Relaxed point defects in MgZn4Se5 (P3m1)

Each is one defect in a periodic cell, named by the atoms that it adds and removes. Nearby atoms may have rearranged, and its site needn't be the most stable one. Unless it was free, the lattice is the bulk crystal's, which may come from another functional.

Mg in place of one Se atom (Mg19Se89Zn72, charge +2), relaxed in r2SCAN:
180
Lattice="12.1139 0 0 6.0569 10.4909 0 0 0 33.2067" pbc="T T T"
Se 4.045 2.335 0.907
Se 8.079 2.335 0.908
Se 12.119 2.336 0.91
Se 6.061 5.832 0.929
Se 10.099 5.836 0.907
Se 14.138 5.835 0.907
Se 8.083 9.328 0.907
Se 12.119 9.33 0.92
Se 16.155 9.329 0.908
Zn 4.04 2.327 3.331
Zn 8.067 2.327 3.332
Zn 12.111 2.329 3.335
Zn 10.09 5.832 3.331
Zn 14.13 5.831 3.331
Zn 8.077 9.319 3.331
Zn 12.11 9.322 3.348
Zn 16.144 9.319 3.333
Zn 6.051 5.824 3.36
Se 4.035 0.002 4.183
Se 8.078 0.002 4.185
Se 2.023 3.5 4.161
Se 6.056 3.492 4.192
Se 10.09 3.5 4.16
Se 8.078 6.996 4.19
Se 12.113 6.991 4.183
Se 16.147 6.996 4.192
Se 6.057 10.486 4.16
Mg 4.046 0.007 6.733
Mg 8.087 0.009 6.735
Mg 2.071 3.53 6.698
Mg 6.063 3.5 6.745
Mg 10.059 3.532 6.697
Mg 4.043 7.002 6.745
Mg 8.085 7.002 6.743
Mg 12.123 7.002 6.733
Mg 6.067 10.447 6.697
Se 12.122 2.339 7.561
Se 4.043 2.337 7.724
Se 8.09 2.34 7.724
Se 6.065 5.835 7.71
Se 10.106 5.836 7.724
Se 14.138 5.835 7.724
Se 8.085 9.336 7.724
Se 12.125 9.335 7.704
Se 16.164 9.337 7.725
Zn 12.136 2.354 9.897
Zn 4.064 2.306 10.143
Zn 8.037 2.306 10.141
Zn 6.05 5.822 10.129
Zn 10.099 5.873 10.142
Zn 14.124 5.864 10.143
Zn 8.12 9.304 10.142
Zn 12.113 9.325 10.123
Zn 16.107 9.303 10.141
Se 8.072 -0.001 10.98
Se 12.12 0.036 10.978
Se 6.057 3.503 10.996
Se 10.126 3.487 10.986
Se 14.116 3.489 10.982
Se 4.044 6.991 10.995
Se 8.067 6.989 10.992
Se 12.115 7.006 10.979
Se 10.105 10.487 10.979
Mg 12.102 2.313 12.722
Zn 8.067 -0.001 13.412
Zn 6.057 3.516 13.447
Zn 4.051 6.985 13.446
Zn 8.071 6.991 13.439
Zn 12.125 7.032 13.412
Zn 6.072 10.131 13.437
Zn 10.129 10.487 13.412
Zn 2.215 3.614 13.505
Zn 9.837 3.674 13.466
Se 4.066 2.308 14.293
Se 8.053 2.314 14.291
Se 6.062 5.833 14.27
Se 10.108 5.891 14.3
Se 14.124 5.869 14.292
Se 8.133 9.306 14.299
Se 12.125 9.336 14.271
Se 16.118 9.311 14.294
Zn 6.047 5.82 16.747
Zn 4.055 2.297 16.784
Zn 8.04 2.306 16.787
Zn 10.089 5.86 16.786
Zn 14.114 5.86 16.782
Zn 8.1 9.3 16.787
Zn 12.109 9.321 16.753
Zn 16.115 9.302 16.789
Zn 12.109 2.328 17.284
Se 2.048 3.515 17.547
Se 10.055 3.517 17.545
Se 6.055 10.446 17.544
Se 6.048 3.499 17.564
Se 4.037 6.982 17.566
Se 8.059 6.982 17.569
Se 12.105 7.005 17.569
Se 10.099 10.476 17.569
Se 14.123 10.483 17.567
Zn 4.045 0.001 20.06
Zn 8.078 0.003 20.06
Zn 2.045 3.513 20.065
Zn 6.06 3.504 20.057
Zn 10.077 3.514 20.064
Zn 4.045 6.995 20.058
Zn 8.075 6.994 20.059
Zn 12.117 7.003 20.06
Zn 6.062 10.47 20.064
Se 4.043 2.33 20.827
Se 8.074 2.332 20.826
Se 12.115 2.333 20.798
Se 6.057 5.829 20.83
Se 10.096 5.835 20.827
Se 14.133 5.834 20.827
Se 8.081 9.324 20.826
Se 12.117 9.328 20.829
Se 16.152 9.325 20.825
Zn 4.034 2.326 23.31
Zn 8.069 2.326 23.309
Zn 12.107 2.326 23.308
Zn 6.051 5.824 23.31
Zn 10.09 5.826 23.31
Zn 14.127 5.826 23.311
Zn 8.073 9.32 23.31
Zn 12.109 9.322 23.31
Zn 16.145 9.32 23.309
Se 6.054 3.494 24.082
Se 10.092 3.495 24.076
Se 14.128 3.494 24.075
Se 8.073 6.992 24.081
Se 12.111 6.993 24.082
Se 16.148 6.992 24.081
Se 10.092 10.489 24.081
Se 14.13 10.489 24.081
Se 18.168 10.489 24.075
Zn 0.004 0.005 26.55
Zn 4.042 0.003 26.553
Zn 8.08 0.003 26.553
Zn 2.023 3.501 26.551
Zn 6.061 3.501 26.553
Zn 10.1 3.501 26.551
Zn 4.042 6.998 26.553
Zn 8.079 6.997 26.552
Zn 12.118 6.998 26.553
Se 4.039 2.333 27.338
Se 8.078 2.333 27.338
Se 12.115 2.333 27.338
Se 6.058 5.83 27.341
Se 10.096 5.83 27.339
Se 14.134 5.83 27.338
Se 8.076 9.326 27.338
Se 12.115 9.327 27.34
Se 16.155 9.327 27.339
Zn 4.03 2.325 29.798
Zn 8.069 2.325 29.798
Zn 12.107 2.324 29.798
Zn 6.049 5.82 29.799
Zn 10.087 5.82 29.798
Zn 14.126 5.82 29.798
Zn 8.068 9.318 29.798
Zn 12.107 9.317 29.799
Zn 16.145 9.318 29.799
Se 6.052 3.492 30.611
Se 10.091 3.492 30.612
Se 14.128 3.493 30.612
Se 8.071 6.99 30.61
Se 12.109 6.989 30.61
Se 16.148 6.989 30.611
Se 10.091 10.487 30.61
Se 14.129 10.487 30.61
Se 18.166 10.487 30.611
Mg 0.004 0.003 33.179
Mg 4.045 0.002 33.176
Mg 8.077 0.002 33.176
Mg 2.024 3.501 33.179
Mg 6.061 3.505 33.178
Mg 10.098 3.501 33.179
Mg 4.046 6.995 33.178
Mg 8.075 6.994 33.178
Mg 12.118 7.001 33.177

Mg in place of one Se atom (Mg19Se89Zn72, charge +4), relaxed in r2SCAN:
180
Lattice="12.1139 0 0 6.0569 10.4909 0 0 0 33.2067" pbc="T T T"
Mg 0.013 0.012 -0.002
Mg 4.051 0.009 0.01
Mg 8.09 0.01 0.011
Mg 2.029 3.504 -0.001
Mg 6.07 3.505 0.011
Mg 10.111 3.505 -0.002
Mg 4.05 7.003 0.011
Mg 8.089 7.003 0.011
Mg 12.127 7.004 0.009
Se 4.047 2.341 0.936
Se 8.091 2.342 0.936
Se 12.126 2.339 0.934
Se 6.069 5.836 0.938
Se 10.107 5.834 0.935
Se 14.144 5.834 0.936
Se 8.085 9.335 0.936
Se 12.126 9.334 0.938
Se 16.167 9.335 0.936
Zn 4.024 2.318 3.373
Zn 8.064 2.317 3.374
Zn 12.101 2.316 3.373
Zn 6.044 5.813 3.374
Zn 10.082 5.812 3.373
Zn 14.12 5.812 3.373
Zn 8.061 9.312 3.373
Zn 12.101 9.311 3.374
Zn 16.14 9.311 3.374
Se 2.016 3.491 4.202
Se 6.056 3.492 4.201
Se 10.094 3.491 4.203
Se 4.037 6.989 4.201
Se 8.074 6.989 4.199
Se 12.112 6.989 4.2
Se 6.055 10.487 4.203
Se 10.093 10.486 4.2
Se 14.132 10.486 4.201
Mg 0.015 0.012 6.776
Mg 4.056 0.011 6.772
Mg 8.088 0.011 6.773
Mg 2.035 3.511 6.775
Mg 6.072 3.511 6.773
Mg 10.109 3.511 6.776
Mg 4.054 7.006 6.773
Mg 8.09 7.006 6.772
Mg 12.129 7.01 6.772
Se 4.056 2.342 7.717
Se 8.089 2.343 7.718
Se 12.129 2.345 7.718
Se 6.072 5.842 7.723
Se 10.111 5.845 7.717
Se 14.147 5.845 7.718
Se 8.095 9.337 7.717
Se 12.13 9.339 7.726
Se 16.164 9.337 7.718
Zn 4.043 2.318 10.143
Zn 8.056 2.323 10.143
Zn 12.105 2.326 10.144
Zn 10.083 5.841 10.142
Zn 14.124 5.84 10.143
Zn 8.08 9.309 10.142
Zn 16.135 9.312 10.144
Zn 6.048 5.823 10.151
Zn 12.109 9.323 10.154
Se 2.026 3.502 10.936
Se 10.081 3.505 10.938
Se 6.056 10.477 10.938
Se 8.076 0.001 10.981
Se 6.052 3.496 10.983
Se 8.069 6.992 10.983
Se 12.108 6.995 10.978
Se 16.148 6.992 10.983
Se 10.091 10.488 10.98
Zn 2.09 3.541 13.332
Zn 10.045 3.547 13.336
Zn 6.072 10.424 13.336
Zn 4.054 0.01 13.397
Zn 8.086 0.014 13.399
Zn 6.065 3.516 13.401
Zn 4.051 7 13.401
Zn 8.078 7.001 13.402
Zn 12.123 7.015 13.396
Se 12.119 2.335 14.019
Se 4.04 2.341 14.248
Se 8.088 2.347 14.25
Se 6.062 5.837 14.243
Se 10.101 5.835 14.248
Se 14.136 5.831 14.247
Se 8.082 9.333 14.25
Se 12.124 9.337 14.244
Se 16.165 9.334 14.25
Zn 12.12 2.34 16.311
Zn 4.099 2.27 16.653
Zn 8.004 2.28 16.652
Zn 6.044 5.817 16.652
Zn 10.099 5.914 16.652
Zn 14.112 5.911 16.653
Zn 8.152 9.286 16.653
Zn 12.11 9.321 16.657
Zn 16.072 9.288 16.653
Se 12.118 0.057 17.534
Se 6.052 3.5 17.538
Se 10.144 3.476 17.531
Se 14.091 3.474 17.519
Se 4.04 6.987 17.536
Se 8.059 6.984 17.536
Se 12.109 7.007 17.532
Se 10.103 10.479 17.531
Se 14.123 10.485 17.525
Mg 12.116 2.333 18.991
Zn 2.462 3.753 19.928
Zn 9.62 3.782 19.92
Zn 6.061 9.923 19.917
Zn 6.056 3.509 19.987
Zn 4.045 6.984 19.985
Zn 8.065 6.987 19.984
Zn 12.115 7.043 19.963
Zn 10.135 10.469 19.963
Zn 14.099 10.473 19.955
Se 4.071 2.289 20.846
Se 8.041 2.295 20.847
Se 6.056 5.827 20.812
Se 14.112 5.878 20.848
Se 12.118 9.329 20.83
Se 16.098 9.308 20.85
Se 10.109 5.888 20.857
Se 8.132 9.306 20.856
Zn 6.045 5.817 23.302
Zn 12.11 9.322 23.317
Zn 4.053 2.298 23.367
Zn 8.035 2.305 23.37
Zn 10.086 5.861 23.372
Zn 14.115 5.855 23.368
Zn 8.101 9.295 23.371
Zn 16.111 9.296 23.371
Zn 12.1 2.32 23.978
Se 2.045 3.511 24.09
Se 6.045 3.501 24.11
Se 10.047 3.518 24.088
Se 4.038 6.977 24.111
Se 8.053 6.978 24.113
Se 12.106 7.004 24.11
Se 6.053 10.435 24.087
Se 10.099 10.476 24.11
Se 14.121 10.481 24.111
Zn 4.05 0.002 26.617
Zn 8.079 0.004 26.619
Zn 2.056 3.521 26.621
Zn 6.061 3.508 26.616
Zn 10.064 3.525 26.621
Zn 4.048 6.995 26.616
Zn 8.077 6.996 26.618
Zn 12.119 7.008 26.616
Zn 6.063 10.454 26.621
Se 12.114 2.333 27.305
Se 4.046 2.329 27.369
Se 8.071 2.332 27.369
Se 6.06 5.831 27.371
Se 10.098 5.841 27.37
Se 14.133 5.839 27.369
Se 8.087 9.323 27.369
Se 12.119 9.33 27.373
Se 16.149 9.322 27.369
Zn 12.106 2.325 29.811
Zn 6.041 5.814 29.849
Zn 4.027 2.315 29.853
Zn 8.06 2.317 29.854
Zn 10.079 5.818 29.855
Zn 14.117 5.82 29.852
Zn 8.063 9.31 29.854
Zn 12.101 9.313 29.851
Zn 16.137 9.312 29.855
Se 12.106 0.004 30.615
Se 6.048 3.488 30.633
Se 10.095 3.484 30.616
Se 14.12 3.487 30.617
Se 8.064 6.985 30.634
Se 12.103 6.986 30.632
Se 16.143 6.986 30.633
Se 10.086 10.481 30.632
Se 14.125 10.483 30.633

Mg in place of one Se atom (Mg19Se89Zn72, charge -2), loosely relaxed in r2SCAN:
180
Lattice="12.1139 0 0 6.0569 10.4909 0 0 0 33.2067" pbc="T T T"
Se 4.032 2.317 0.936
Se 8.069 2.318 0.935
Se 12.109 2.31 0.934
Se 6.052 5.807 0.936
Se 10.095 5.805 0.934
Se 14.124 5.806 0.935
Se 8.073 9.308 0.933
Se 12.105 9.303 0.937
Se 16.147 9.304 0.934
Zn 4.028 2.319 3.38
Zn 8.065 2.321 3.38
Zn 12.104 2.316 3.378
Zn 6.047 5.811 3.379
Zn 10.088 5.811 3.378
Zn 14.122 5.812 3.379
Zn 8.066 9.312 3.379
Zn 12.103 9.309 3.379
Zn 16.143 9.309 3.379
Se 2.012 3.486 4.206
Se 6.05 3.486 4.207
Se 10.089 3.485 4.205
Se 4.031 6.981 4.201
Se 8.071 6.982 4.196
Se 12.108 6.982 4.206
Se 6.05 10.48 4.201
Se 10.089 10.481 4.202
Se 14.126 10.481 4.196
Mg 4.043 0.016 6.786
Mg 8.08 0.014 6.778
Mg 12.119 0.019 6.785
Mg 6.061 3.511 6.792
Mg 10.101 3.513 6.789
Mg 14.138 3.512 6.79
Mg 8.08 7.008 6.778
Mg 12.118 7.007 6.79
Mg 16.155 7.007 6.784
Se 4.044 2.347 7.719
Se 8.083 2.344 7.711
Se 12.12 2.349 7.72
Se 6.064 5.847 7.713
Se 10.097 5.847 7.716
Se 14.14 5.845 7.719
Se 8.081 9.34 7.707
Se 12.121 9.342 7.711
Se 16.157 9.342 7.706
Zn 4.038 2.344 10.194
Zn 8.075 2.34 10.183
Zn 12.112 2.35 10.197
Zn 6.056 5.85 10.186
Zn 10.088 5.848 10.189
Zn 14.132 5.846 10.194
Zn 8.073 9.335 10.178
Zn 12.113 9.338 10.183
Zn 16.15 9.339 10.177
Se 4.037 0.009 10.975
Se 8.078 0.013 10.979
Se 12.114 0.014 10.969
Se 6.064 3.52 10.971
Se 10.089 3.52 10.975
Se 14.138 3.518 10.977
Se 8.074 7.016 10.985
Se 12.111 7.014 10.979
Se 16.155 7.017 10.981
Zn 4.047 0.017 13.468
Zn 8.093 0.031 13.474
Zn 12.12 0.034 13.462
Zn 6.091 3.538 13.461
Zn 10.097 3.542 13.47
Zn 14.153 3.54 13.476
Zn 8.081 7.047 13.484
Zn 12.111 7.036 13.47
Zn 16.171 7.05 13.474
Se 4.075 2.354 14.2
Se 12.116 2.368 14.202
Se 14.141 5.885 14.226
Se 8.088 2.359 14.255
Se 6.062 5.865 14.263
Se 10.093 5.871 14.266
Se 8.075 9.373 14.274
Se 12.123 9.358 14.269
Se 16.166 9.367 14.274
Zn 4.101 2.333 16.685
Zn 12.095 2.313 16.695
Zn 14.138 5.927 16.725
Zn 8.111 2.359 16.764
Zn 10.061 5.845 16.781
Zn 6.049 5.876 16.771
Zn 7.976 9.435 16.793
Zn 12.105 9.351 16.777
Zn 16.221 9.424 16.798
Se 2.069 3.544 17.282
Se 4.033 0.034 17.548
Se 6.085 3.533 17.512
Se 10.11 3.528 17.535
Se 8.055 7.069 17.536
Se 8.071 0.026 17.551
Se 12.102 7.018 17.55
Se 16.146 7.053 17.556
Se 12.098 0.104 17.666
Zn 1.962 2.741 19.557
Zn 6.207 3.522 19.997
Zn 8.001 7.194 20.037
Zn 4.069 0.018 20.062
Zn 10.4 3.517 20.073
Zn 12.082 7.006 20.053
Zn 16.114 7.076 20.057
Zn 14.206 10.486 20.057
Zn 12.737 1.165 20.768
Se 4.21 2.369 20.758
Se 8.205 2.358 20.77
Se 14.073 5.743 20.78
Se 6.033 5.864 20.787
Se 9.968 5.983 20.776
Se 12.146 9.339 20.802
Se 16.214 9.37 20.816
Se 8.036 9.497 20.838
Mg 12.489 3.716 21.489
Zn 11.844 1.67 22.986
Zn 4.003 2.32 23.181
Zn 8.08 2.296 23.205
Zn 10.06 5.722 23.197
Zn 6.05 5.78 23.223
Zn 14.137 5.796 23.24
Zn 8.074 9.237 23.236
Zn 16.052 9.187 23.198
Zn 12.074 9.286 23.239
Se 6.044 3.447 24.042
Se 14.045 3.414 23.959
Se 10.124 3.377 24.058
Se 4.011 6.889 24.094
Se 8.085 6.902 24.076
Se 12.081 6.938 24.053
Se 14.096 10.443 24.073
Se 10.066 10.47 24.063
Se 5.995 10.111 24.263
Zn 14.091 3.449 26.404
Zn 10.069 3.436 26.473
Zn 6.046 3.466 26.474
Zn 4.015 6.944 26.526
Zn 8.075 6.947 26.5
Zn 12.09 6.95 26.484
Zn 10.088 10.464 26.49
Zn 14.109 10.453 26.5
Zn 6.038 10.385 26.63
Se 4.005 2.309 27.302
Se 8.043 2.285 27.347
Se 12.098 2.266 27.326
Se 6.045 5.787 27.346
Se 10.085 5.764 27.34
Se 14.099 5.76 27.319
Se 12.09 9.277 27.341
Se 8.101 9.261 27.379
Se 16.088 9.257 27.395
Zn 4.003 2.286 29.738
Zn 8.049 2.28 29.78
Zn 12.092 2.27 29.753
Zn 6.038 5.775 29.781
Zn 10.078 5.767 29.771
Zn 14.099 5.765 29.753
Zn 8.068 9.26 29.8
Zn 12.089 9.275 29.776
Zn 16.106 9.258 29.813
Se 1.993 3.443 30.618
Se 6.025 3.445 30.618
Se 10.079 3.44 30.623
Se 4.009 6.923 30.632
Se 8.064 6.932 30.637
Se 12.095 6.945 30.621
Se 6.036 10.433 30.624
Se 14.101 10.447 30.644
Se 10.08 10.457 30.627
Mg 2.011 3.474 33.18
Mg 6.048 3.477 33.179
Mg 10.09 3.473 33.181
Mg 4.029 6.967 33.19
Mg 8.073 6.97 33.194
Mg 12.108 6.973 33.181
Mg 6.051 10.469 33.183
Mg 10.091 10.477 33.186
Mg 14.122 10.472 33.2

Mg in place of one Se atom (Mg19Se89Zn72, charge +1, atomic moments summing to 0.5 μB), relaxed in r2SCAN:
180
Lattice="12.1139 0 0 6.0569 10.4909 0 0 0 33.2067" pbc="T T T"
Se 4.043 2.334 0.919
Se 8.079 2.336 0.92
Se 12.118 2.335 0.927
Se 6.061 5.832 0.929
Se 10.1 5.834 0.922
Se 14.137 5.833 0.919
Se 8.083 9.328 0.921
Se 12.118 9.329 0.927
Se 16.156 9.327 0.92
Zn 4.034 2.323 3.357
Zn 8.062 2.324 3.36
Zn 12.105 2.324 3.37
Zn 6.047 5.82 3.372
Zn 10.088 5.827 3.363
Zn 14.125 5.826 3.357
Zn 8.073 9.315 3.362
Zn 12.106 9.319 3.368
Zn 16.141 9.313 3.36
Se 2.019 3.496 4.18
Se 6.049 3.491 4.194
Se 10.085 3.496 4.176
Se 8.071 6.989 4.191
Se 12.111 6.99 4.192
Se 16.144 6.988 4.194
Se 6.052 10.48 4.175
Se 10.09 10.489 4.191
Se 14.129 10.488 4.187
Mg 2.042 3.51 6.736
Mg 10.057 3.514 6.734
Mg 6.053 10.448 6.734
Mg 6.048 3.492 6.761
Mg 8.071 6.99 6.757
Mg 12.111 6.996 6.757
Mg 16.143 6.988 6.76
Mg 10.094 10.488 6.756
Mg 14.128 10.488 6.751
Se 12.108 2.327 7.602
Se 4.029 2.328 7.722
Se 8.068 2.327 7.708
Se 6.051 5.825 7.708
Se 10.094 5.831 7.71
Se 14.124 5.823 7.722
Se 8.077 9.322 7.709
Se 12.113 9.326 7.714
Se 16.144 9.321 7.708
Zn 12.008 2.263 9.967
Zn 8.054 2.312 10.148
Zn 6.034 5.809 10.148
Zn 10.077 5.81 10.148
Zn 8.05 9.314 10.146
Zn 16.129 9.313 10.148
Zn 4.036 2.292 10.157
Zn 14.098 5.845 10.156
Zn 12.104 9.318 10.154
Se 6.036 3.483 10.977
Se 10.083 3.48 10.976
Se 14.081 3.467 10.991
Se 8.054 6.979 10.96
Se 12.089 6.991 10.973
Se 16.133 6.979 10.974
Se 10.077 10.47 10.97
Se 14.123 10.484 10.968
Se 18.151 10.486 10.986
Mg 12.149 2.344 12.905
Zn 8.124 0.037 13.415
Zn 6.094 3.503 13.431
Zn 2.367 3.722 13.422
Zn 4.063 7.027 13.427
Zn 8.044 6.978 13.402
Zn 12.095 7.053 13.414
Zn 10.124 10.461 13.411
Zn 10.091 3.659 13.623
Zn 6.174 10.413 13.661
Se 4.085 2.303 14.276
Se 8.099 2.359 14.261
Se 6.045 5.823 14.257
Se 14.127 5.911 14.283
Se 10.076 5.965 14.298
Se 8.18 9.244 14.297
Se 16.169 9.328 14.264
Se 12.163 9.366 14.253
Zn 8.041 2.308 16.718
Zn 6.048 5.82 16.724
Zn 10.088 5.884 16.749
Zn 8.121 9.284 16.747
Zn 12.122 9.332 16.722
Zn 16.112 9.299 16.72
Zn 4.052 2.304 16.757
Zn 14.116 5.856 16.763
Zn 12.09 2.315 17.129
Se 2.029 3.504 17.526
Se 6.051 3.497 17.548
Se 10.06 3.525 17.523
Se 6.062 10.443 17.521
Se 8.079 0.001 17.551
Se 4.038 6.985 17.553
Se 8.055 6.979 17.583
Se 12.111 7.015 17.565
Se 10.106 10.481 17.562
Zn 4.052 0.003 20.038
Zn 8.084 0.007 20.023
Zn 2.037 3.51 20.035
Zn 6.061 3.504 20.022
Zn 10.083 3.515 20.024
Zn 4.045 6.996 20.026
Zn 12.122 7.011 20.041
Zn 6.064 10.473 20.021
Zn 8.072 6.993 20.053
Se 4.042 2.334 20.825
Se 8.076 2.335 20.82
Se 12.113 2.331 20.789
Se 6.052 5.825 20.833
Se 10.101 5.835 20.828
Se 14.135 5.833 20.826
Se 8.082 9.328 20.826
Se 12.124 9.335 20.833
Se 16.154 9.325 20.821
Zn 4.03 2.325 23.299
Zn 8.069 2.326 23.295
Zn 12.106 2.324 23.276
Zn 6.048 5.82 23.302
Zn 10.088 5.821 23.3
Zn 14.125 5.822 23.3
Zn 8.068 9.32 23.299
Zn 12.11 9.322 23.302
Zn 16.145 9.319 23.295
Se 12.108 0.001 24.077
Se 6.052 3.491 24.082
Se 10.094 3.49 24.077
Se 14.123 3.491 24.076
Se 8.071 6.99 24.082
Se 12.109 6.991 24.082
Se 16.146 6.991 24.082
Se 10.091 10.487 24.082
Se 14.132 10.49 24.082
Zn 0.007 0.008 26.544
Zn 4.044 0.007 26.545
Zn 8.083 0.006 26.546
Zn 2.024 3.502 26.544
Zn 6.063 3.502 26.546
Zn 10.103 3.503 26.545
Zn 4.043 7 26.545
Zn 8.082 7 26.545
Zn 12.121 7 26.545
Se 4.041 2.335 27.338
Se 8.08 2.335 27.338
Se 12.117 2.335 27.339
Se 6.059 5.831 27.339
Se 10.099 5.832 27.338
Se 14.136 5.83 27.338
Se 8.079 9.328 27.338
Se 12.117 9.329 27.338
Se 16.157 9.329 27.338
Zn 4.03 2.323 29.795
Zn 8.07 2.324 29.795
Zn 12.107 2.323 29.795
Zn 6.05 5.82 29.795
Zn 10.088 5.819 29.795
Zn 14.126 5.819 29.795
Zn 8.069 9.317 29.795
Zn 12.107 9.317 29.795
Zn 16.145 9.318 29.795
Se 6.053 3.492 30.611
Se 10.091 3.492 30.613
Se 14.128 3.492 30.613
Se 4.034 6.989 30.611
Se 8.072 6.989 30.613
Se 12.11 6.989 30.611
Se 6.053 10.486 30.613
Se 10.092 10.486 30.612
Se 14.129 10.486 30.612
Mg 0.004 0.003 33.187
Mg 4.043 0.001 33.184
Mg 8.078 0.002 33.186
Mg 2.021 3.499 33.186
Mg 6.06 3.502 33.184
Mg 10.099 3.5 33.187
Mg 4.044 6.995 33.184
Mg 8.078 6.996 33.186
Mg 12.117 6.999 33.184

Mg in place of one Se atom (Mg19Se89Zn72, charge +3, atomic moments summing to 0.3 μB), relaxed in r2SCAN:
180
Lattice="12.1139 0 0 6.0569 10.4909 0 0 0 33.2067" pbc="T T T"
Mg 0.005 0.005 0.013
Mg 4.043 0.003 0.029
Mg 8.081 0.003 0.029
Mg 2.021 3.498 0.014
Mg 6.062 3.499 0.029
Mg 10.102 3.499 0.014
Mg 4.042 6.997 0.029
Mg 8.081 6.997 0.03
Mg 12.119 6.997 0.029
Se 4.041 2.337 0.931
Se 8.085 2.337 0.932
Se 12.119 2.335 0.929
Se 6.063 5.832 0.934
Se 10.101 5.828 0.931
Se 14.138 5.828 0.931
Se 8.079 9.331 0.931
Se 12.12 9.33 0.934
Se 16.161 9.331 0.932
Zn 4.033 2.328 3.379
Zn 8.074 2.328 3.379
Zn 12.11 2.327 3.378
Zn 6.053 5.824 3.379
Zn 10.092 5.823 3.379
Zn 14.13 5.823 3.379
Zn 8.071 9.322 3.379
Zn 12.111 9.321 3.38
Zn 16.15 9.322 3.379
Se -0.001 -0.001 4.194
Se 2.017 3.495 4.194
Se 6.056 3.495 4.192
Se 10.095 3.495 4.194
Se 4.037 6.992 4.192
Se 8.075 6.992 4.191
Se 12.113 6.992 4.192
Se 10.094 10.489 4.192
Se 14.133 10.489 4.192
Mg 0.009 0.008 6.755
Mg 4.053 0.005 6.753
Mg 8.081 0.006 6.753
Mg 2.029 3.506 6.754
Mg 6.067 3.509 6.753
Mg 10.104 3.506 6.754
Mg 4.051 7.001 6.753
Mg 8.081 7 6.752
Mg 12.124 7.009 6.753
Se 4.051 2.339 7.701
Se 8.084 2.339 7.703
Se 12.124 2.341 7.708
Se 6.068 5.837 7.721
Se 10.106 5.841 7.702
Se 14.143 5.841 7.702
Se 8.089 9.333 7.701
Se 12.125 9.335 7.724
Se 16.16 9.333 7.703
Zn 4.044 2.325 10.117
Zn 8.062 2.325 10.119
Zn 12.109 2.329 10.125
Zn 6.052 5.825 10.143
Zn 10.089 5.838 10.118
Zn 14.131 5.838 10.118
Zn 8.081 9.316 10.117
Zn 12.111 9.324 10.148
Zn 16.139 9.316 10.12
Se 2.028 3.503 10.927
Se 10.084 3.504 10.93
Se 6.056 10.48 10.929
Se 4.034 0.003 10.966
Se 8.08 0.003 10.969
Se 6.056 3.494 10.969
Se 8.077 6.996 10.969
Se 12.113 6.991 10.966
Se 16.149 6.996 10.97
Zn 2.089 3.542 13.328
Zn 10.052 3.547 13.332
Zn 6.074 10.435 13.331
Zn 4.055 0.013 13.383
Zn 8.089 0.015 13.386
Zn 6.066 3.517 13.387
Zn 4.054 7.001 13.388
Zn 8.081 7.005 13.388
Zn 12.126 7.014 13.383
Se 12.122 2.339 14.042
Se 4.043 2.342 14.239
Se 8.087 2.348 14.237
Se 6.064 5.838 14.236
Se 10.101 5.838 14.236
Se 14.139 5.833 14.237
Se 8.084 9.334 14.238
Se 12.124 9.337 14.232
Se 16.167 9.334 14.236
Zn 12.116 2.336 16.345
Zn 4.087 2.276 16.647
Zn 8.007 2.281 16.643
Zn 10.095 5.901 16.644
Zn 14.111 5.895 16.647
Zn 8.142 9.285 16.645
Zn 12.108 9.317 16.648
Zn 16.076 9.287 16.643
Zn 6.045 5.817 16.65
Se 12.116 0.042 17.531
Se 6.05 3.496 17.54
Se 10.131 3.479 17.528
Se 14.095 3.476 17.523
Se 4.037 6.985 17.539
Se 8.06 6.983 17.541
Se 12.106 7.002 17.529
Se 10.101 10.477 17.527
Se 14.122 10.483 17.523
Mg 12.11 2.33 19.066
Zn 2.441 3.741 19.939
Zn 9.63 3.772 19.922
Zn 6.062 9.941 19.92
Zn 6.054 3.501 19.993
Zn 4.043 6.986 19.991
Zn 8.064 6.986 19.991
Zn 12.114 7.035 19.958
Zn 10.131 10.47 19.956
Zn 14.104 10.474 19.951
Se 6.052 5.823 20.82
Se 12.117 9.327 20.827
Se 4.067 2.289 20.855
Se 8.042 2.293 20.856
Se 10.106 5.884 20.861
Se 14.113 5.875 20.856
Se 8.13 9.305 20.861
Se 16.102 9.311 20.857
Zn 6.047 5.819 23.311
Zn 12.111 9.322 23.317
Zn 4.051 2.299 23.371
Zn 8.04 2.308 23.373
Zn 10.088 5.858 23.371
Zn 14.115 5.854 23.37
Zn 8.099 9.3 23.372
Zn 16.117 9.301 23.373
Zn 12.103 2.324 23.99
Se 2.048 3.514 24.102
Se 6.046 3.501 24.115
Se 10.049 3.519 24.102
Se 4.038 6.979 24.115
Se 8.057 6.981 24.118
Se 12.105 7.006 24.115
Se 6.054 10.438 24.101
Se 10.101 10.475 24.115
Se 14.122 10.482 24.114
Zn 4.049 0.001 26.623
Zn 8.078 0.003 26.623
Zn 2.056 3.52 26.635
Zn 6.06 3.507 26.622
Zn 10.063 3.523 26.638
Zn 4.047 6.994 26.622
Zn 8.075 6.995 26.624
Zn 12.119 7.006 26.623
Zn 6.061 10.454 26.638
Se 12.114 2.333 27.321
Se 4.047 2.328 27.379
Se 8.069 2.33 27.379
Se 6.058 5.83 27.382
Se 10.098 5.841 27.378
Se 14.134 5.839 27.379
Se 8.087 9.322 27.378
Se 12.118 9.33 27.381
Se 16.147 9.322 27.379
Zn 12.107 2.325 29.845
Zn 4.035 2.319 29.87
Zn 8.064 2.321 29.87
Zn 6.048 5.819 29.87
Zn 10.087 5.827 29.87
Zn 14.124 5.826 29.87
Zn 8.073 9.313 29.87
Zn 12.107 9.318 29.871
Zn 16.14 9.314 29.87
Se 12.11 -0.001 30.621
Se 6.051 3.491 30.643
Se 10.094 3.49 30.621
Se 14.125 3.49 30.622
Se 4.033 6.988 30.643
Se 8.069 6.987 30.643
Se 12.108 6.99 30.642
Se 10.091 10.484 30.642
Se 14.128 10.485 30.642
